Relaxed crystal structures

Ta12SnSe3 (P4mm), relaxed in r2SCAN+rVV10:
{"group": "P4mm", "cell": {"a": 4.756, "c": 13.165}, "sites": [["Se", "2c", 0.5, 0, 0], ["Ta", "1a", 0, 0, 0.0891], ["Ta", "1b", 0.5, 0.5, 0.0897], ["Ta", "2c", 0.5, 0, 0.2159], ["Ta", "1a", 0, 0, 0.3356], ["Ta", "1b", 0.5, 0.5, 0.3346], ["Ta", "2c", 0.5, 0, 0.4602], ["Ta", "1a", 0, 0, 0.5833], ["Ta", "1b", 0.5, 0.5, 0.5776], ["Ta", "2c", 0.5, 0, 0.7012], ["Sn", "1a", 0, 0, 0.8222], ["Se", "1b", 0.5, 0.5, 0.7894]]}

Ta32GaSe7 (P4mm), relaxed in r2SCAN+rVV10:
{"group": "P4mm", "cell": {"a": 6.68, "c": 16.339}, "sites": [["Se", "4d", 0.2497, 0.2497, 0], ["Ta", "1a", 0, 0, 0.0719], ["Ta", "1b", 0.5, 0.5, 0.0768], ["Ta", "2c", 0.5, 0, 0.0743], ["Ta", "4d", 0.25, 0.25, 0.1752], ["Ta", "1a", 0, 0, 0.2724], ["Ta", "1b", 0.5, 0.5, 0.2727], ["Ta", "2c", 0.5, 0, 0.2725], ["Ta", "4d", 0.2499, 0.2499, 0.3729], ["Ta", "1a", 0, 0, 0.4717], ["Ta", "1b", 0.5, 0.5, 0.4707], ["Ta", "2c", 0.5, 0, 0.4705], ["Ta", "4d", 0.2503, 0.2503, 0.5704], ["Ta", "1a", 0, 0, 0.668], ["Ta", "1b", 0.5, 0.5, 0.6694], ["Ta", "2c", 0.5, 0, 0.6674], ["Ta", "4d", 0.2495, 0.2495, 0.7683], ["Ga", "1a", 0, 0, 0.8458], ["Se", "1b", 0.5, 0.5, 0.8422], ["Se", "2c", 0.5, 0, 0.8402]]}

Ta16InSe7 (P4mm), relaxed in r2SCAN+rVV10:
{"group": "P4mm", "cell": {"a": 6.733, "c": 9.85}, "sites": [["Se", "4d", 0.2521, 0.2521, 0], ["Ta", "1a", 0, 0, 0.1122], ["Ta", "1b", 0.5, 0.5, 0.1296], ["Ta", "2c", 0.5, 0, 0.1208], ["Ta", "4d", 0.249, 0.249, 0.2881], ["Ta", "1a", 0, 0, 0.4453], ["Ta", "1b", 0.5, 0.5, 0.4479], ["Ta", "2c", 0.5, 0, 0.4433], ["Ta", "4d", 0.252, 0.252, 0.6097], ["In", "1a", 0, 0, 0.7753], ["Se", "1b", 0.5, 0.5, 0.7348], ["Se", "2c", 0.5, 0, 0.7294]]}

Ta12W4InSe7 (P4mm), relaxed in r2SCAN+rVV10:
{"group": "P4mm", "cell": {"a": 6.673, "c": 9.824}, "sites": [["Se", "4d", 0.253, 0.253, 0], ["Ta", "1a", 0, 0, 0.1079], ["Ta", "1b", 0.5, 0.5, 0.1341], ["Ta", "2c", 0.5, 0, 0.1204], ["Ta", "4d", 0.2478, 0.2478, 0.2903], ["W", "1a", 0, 0, 0.4437], ["W", "1b", 0.5, 0.5, 0.4463], ["W", "2c", 0.5, 0, 0.4433], ["Ta", "4d", 0.2518, 0.2518, 0.6003], ["In", "1a", 0, 0, 0.7759], ["Se", "1b", 0.5, 0.5, 0.7311], ["Se", "2c", 0.5, 0, 0.7282]]}

Ta12V4InSe7 (P4mm), relaxed in r2SCAN+rVV10:
{"group": "P4mm", "cell": {"a": 6.639, "c": 9.746}, "sites": [["Se", "4d", 0.2526, 0.2526, 0], ["Ta", "1a", 0, 0, 0.1151], ["Ta", "1b", 0.5, 0.5, 0.1356], ["Ta", "2c", 0.5, 0, 0.1253], ["Ta", "4d", 0.2484, 0.2484, 0.2961], ["V", "1a", 0, 0, 0.4437], ["V", "1b", 0.5, 0.5, 0.4462], ["V", "2c", 0.5, 0, 0.4421], ["Ta", "4d", 0.2511, 0.2511, 0.5981], ["In", "1a", 0, 0, 0.7746], ["Se", "1b", 0.5, 0.5, 0.7247], ["Se", "2c", 0.5, 0, 0.7208]]}

Ta8Nb8InSe7 (P4mm), relaxed in r2SCAN+rVV10:
{"group": "P4mm", "cell": {"a": 6.763, "c": 9.759}, "sites": [["Se", "4d", 0.2511, 0.2511, 0], ["Nb", "1a", 0, 0, 0.1105], ["Nb", "1b", 0.5, 0.5, 0.1239], ["Nb", "2c", 0.5, 0, 0.1164], ["Ta", "4d", 0.2497, 0.2497, 0.2892], ["Ta", "1a", 0, 0, 0.4485], ["Ta", "1b", 0.5, 0.5, 0.45], ["Ta", "2c", 0.5, 0, 0.4454], ["Nb", "4d", 0.2532, 0.2532, 0.6163], ["In", "1a", 0, 0, 0.7796], ["Se", "1b", 0.5, 0.5, 0.7391], ["Se", "2c", 0.5, 0, 0.7308]]}

Hf4Ta12InSe7 (P4mm), relaxed in r2SCAN+rVV10:
{"group": "P4mm", "cell": {"a": 6.857, "c": 9.858}, "sites": [["Se", "4d", 0.2515, 0.2515, 0], ["Hf", "1a", 0, 0, 0.1046], ["Hf", "1b", 0.5, 0.5, 0.1157], ["Hf", "2c", 0.5, 0, 0.1115], ["Ta", "4d", 0.2488, 0.2488, 0.2912], ["Ta", "1a", 0, 0, 0.4442], ["Ta", "1b", 0.5, 0.5, 0.4428], ["Ta", "2c", 0.5, 0, 0.4401], ["Ta", "4d", 0.2529, 0.2529, 0.603], ["In", "1a", 0, 0, 0.7673], ["Se", "1b", 0.5, 0.5, 0.7294], ["Se", "2c", 0.5, 0, 0.7226]]}

Ta8Nb8PbSe7 (P4mm), relaxed in r2SCAN+rVV10:
{"group": "P4mm", "cell": {"a": 6.761, "c": 10.029}, "sites": [["Se", "4d", 0.2526, 0.2526, 0], ["Nb", "1a", 0, 0, 0.1097], ["Nb", "1b", 0.5, 0.5, 0.1213], ["Nb", "2c", 0.5, 0, 0.1151], ["Ta", "4d", 0.2492, 0.2492, 0.2813], ["Ta", "1a", 0, 0, 0.4365], ["Ta", "1b", 0.5, 0.5, 0.4379], ["Ta", "2c", 0.5, 0, 0.4343], ["Nb", "4d", 0.2531, 0.2531, 0.5995], ["Pb", "1a", 0, 0, 0.7632], ["Se", "1b", 0.5, 0.5, 0.7217], ["Se", "2c", 0.5, 0, 0.7136]]}

Ta24InSe7 (P4mm), relaxed in r2SCAN+rVV10:
{"group": "P4mm", "cell": {"a": 6.703, "c": 13.167}, "sites": [["Se", "4d", 0.2519, 0.2519, 0], ["Ta", "1a", 0, 0, 0.0844], ["Ta", "1b", 0.5, 0.5, 0.0982], ["Ta", "2c", 0.5, 0, 0.0917], ["Ta", "4d", 0.2499, 0.2499, 0.2171], ["Ta", "1a", 0, 0, 0.3362], ["Ta", "1b", 0.5, 0.5, 0.3383], ["Ta", "2c", 0.5, 0, 0.3362], ["Ta", "4d", 0.2488, 0.2488, 0.4627], ["Ta", "1a", 0, 0, 0.5864], ["Ta", "1b", 0.5, 0.5, 0.5827], ["Ta", "2c", 0.5, 0, 0.5812], ["Ta", "4d", 0.2514, 0.2514, 0.7041], ["In", "1a", 0, 0, 0.8345], ["Se", "1b", 0.5, 0.5, 0.7983], ["Se", "2c", 0.5, 0, 0.7954]]}

Ta4Nb4InSe3 (P4mm), relaxed in optB88-vdW:
{"group": "P4mm", "cell": {"a": 4.808, "c": 9.892}, "sites": [["Se", "2c", 0.5, 0, 0], ["Nb", "1a", 0, 0, 0.1207], ["Nb", "1b", 0.5, 0.5, 0.1191], ["Ta", "2c", 0.5, 0, 0.291], ["Ta", "1a", 0, 0, 0.4499], ["Ta", "1b", 0.5, 0.5, 0.4426], ["Nb", "2c", 0.5, 0, 0.6075], ["In", "1a", 0, 0, 0.7825], ["Se", "1b", 0.5, 0.5, 0.7264]]}

Ta8Nb8InSe6S (P4mm), relaxed in optB88-vdW:
{"group": "P4mm", "cell": {"a": 6.788, "c": 9.831}, "sites": [["Se", "4d", 0.2524, 0.2524, 0], ["Nb", "1a", 0, 0, 0.1131], ["Nb", "1b", 0.5, 0.5, 0.1283], ["Nb", "2c", 0.5, 0, 0.1203], ["Ta", "4d", 0.2491, 0.2491, 0.2916], ["Ta", "1a", 0, 0, 0.4498], ["Ta", "1b", 0.5, 0.5, 0.4489], ["Ta", "2c", 0.5, 0, 0.4465], ["Nb", "4d", 0.2551, 0.2551, 0.6169], ["In", "1a", 0, 0, 0.7798], ["S", "1b", 0.5, 0.5, 0.7206], ["Se", "2c", 0.5, 0, 0.7347]]}

Ta8Nb8InSe6S (P4mm), relaxed in r2SCAN+rVV10:
{"group": "P4mm", "cell": {"a": 6.748, "c": 9.72}, "sites": [["Se", "4d", 0.2519, 0.2519, 0], ["Nb", "1a", 0, 0, 0.1113], ["Nb", "1b", 0.5, 0.5, 0.1255], ["Nb", "2c", 0.5, 0, 0.1178], ["Ta", "4d", 0.2494, 0.2494, 0.2914], ["Ta", "1a", 0, 0, 0.4523], ["Ta", "1b", 0.5, 0.5, 0.4517], ["Ta", "2c", 0.5, 0, 0.4492], ["Nb", "4d", 0.2553, 0.2553, 0.6219], ["In", "1a", 0, 0, 0.7818], ["S", "1b", 0.5, 0.5, 0.7236], ["Se", "2c", 0.5, 0, 0.7367]]}

Ta8Nb8InSe6S (Pmm2), relaxed in r2SCAN+rVV10:
{"group": "Pmm2", "cell": {"a": 6.752, "b": 6.737, "c": 9.746}, "sites": [["Se", "4i", 0.2519, 0.2502, 0], ["Nb", "1a", 0, 0, 0.1123], ["Nb", "1d", 0.5, 0.5, 0.1254], ["Nb", "1c", 0.5, 0, 0.1179], ["Nb", "1b", 0, 0.5, 0.1174], ["Ta", "4i", 0.2492, 0.2503, 0.2909], ["Ta", "1a", 0, 0, 0.4507], ["Ta", "1d", 0.5, 0.5, 0.4531], ["Ta", "1c", 0.5, 0, 0.4455], ["Ta", "1b", 0, 0.5, 0.4486], ["Nb", "4i", 0.2558, 0.2506, 0.6208], ["In", "1a", 0, 0, 0.7834], ["Se", "1d", 0.5, 0.5, 0.7438], ["S", "1c", 0.5, 0, 0.7122], ["Se", "1b", 0, 0.5, 0.7326]]}

Ta8Nb8InSe6S (Cm), relaxed in r2SCAN+rVV10:
{"group": "Cm", "cell": {"a": 9.538, "b": 9.546, "c": 9.727, "beta": 90.09}, "sites": [["Ta", "2a", 0, 0, 0], ["Ta", "2a", 0.249, 0, 0.8394], ["Ta", "2a", 0.499, 0, 0.0015], ["Ta", "2a", 0.7498, 0, 0.8417], ["Ta", "4b", 0.2494, 0.2495, 0.9969], ["Ta", "4b", 0.4994, 0.2502, 0.8395], ["Nb", "2a", 0.2527, 0, 0.1692], ["Nb", "2a", 0.5026, 0, 0.6721], ["Nb", "2a", 0.746, 0, 0.168], ["Nb", "2a", 0.997, 0, 0.6596], ["Nb", "4b", 0.2493, 0.2521, 0.6654], ["Nb", "4b", 0.4997, 0.2468, 0.1681], ["In", "2a", 0.9978, 0, 0.3326], ["Se", "2a", 0.2505, 0, 0.5512], ["Se", "2a", 0.5005, 0, 0.2926], ["Se", "4b", 0.2496, 0.2507, 0.2841], ["Se", "4b", 0.4993, 0.2492, 0.5478], ["S", "2a", 0.7484, 0, 0.5704]]}
